Relaxed point defects in NbCoGe (Pnma)

Each is one defect in a periodic cell, named by the atoms that it adds and removes. Nearby atoms may have rearranged, and its site needn't be the most stable one. Unless it was free, the lattice is the bulk crystal's, which may come from another functional.

One Nb vacancy (Co16Ge16Nb15), relaxed in PBEsol:
47
Lattice="-6.2707 0 7.0782 -6.2707 0 -7.0782 6.2707 -7.4271 0" pbc="T T T"
Ge -1.556 -4.74 -6.217
Nb -3.018 -2.793 -4.885
Ge -4.913 -0.832 -4.506
Co -0.901 -4.576 -3.974
Co -7.171 -0.995 -3.974
Co 0.946 -6.499 -3.055
Co -5.393 -2.741 -3.142
Ge -1.393 -6.499 -2.768
Ge -7.766 -2.783 -2.704
Ge -1.495 -2.787 -2.704
Nb -3.306 -0.891 -2.299
Nb -3.272 -4.723 -2.203
Nb -9.542 -0.847 -2.203
Nb -6.385 -4.58 -1.356
Nb -0.125 -4.643 -1.323
Nb -6.395 -0.928 -1.323
Ge -4.555 -2.749 -0.874
Ge 1.692 -6.499 -0.805
Ge -4.694 -6.499 -0.617
Co -2.289 -6.499 -0.476
Co 4.014 -6.499 -0.449
Co -8.51 -2.837 -0.438
Co -2.24 -2.734 -0.438
Co -3.977 -4.584 0.406
Co 2.304 -4.642 0.45
Co -10.248 -0.986 0.406
Co -3.966 -0.928 0.45
Ge -1.681 -4.635 0.807
Ge -7.952 -0.935 0.807
Ge -1.556 -0.831 0.861
Nb 0.127 -6.499 1.322
Nb -6.13 -2.762 1.279
Nb 0.141 -2.808 1.279
Nb -2.987 -6.499 2.217
Nb 3.253 -6.499 2.221
Nb -3.018 -2.777 2.193
Ge -4.913 -4.739 2.572
Ge 1.447 -4.642 2.723
Ge -4.823 -0.928 2.723
Co -0.886 -4.639 3.09
Co -7.157 -0.931 3.09
Co -5.393 -2.829 3.937
Co 0.89 -6.499 4.037
Ge -1.431 -6.499 4.385
Nb -3.306 -4.679 4.779
Nb -6.385 -0.99 5.723
Ge -4.555 -2.821 6.204
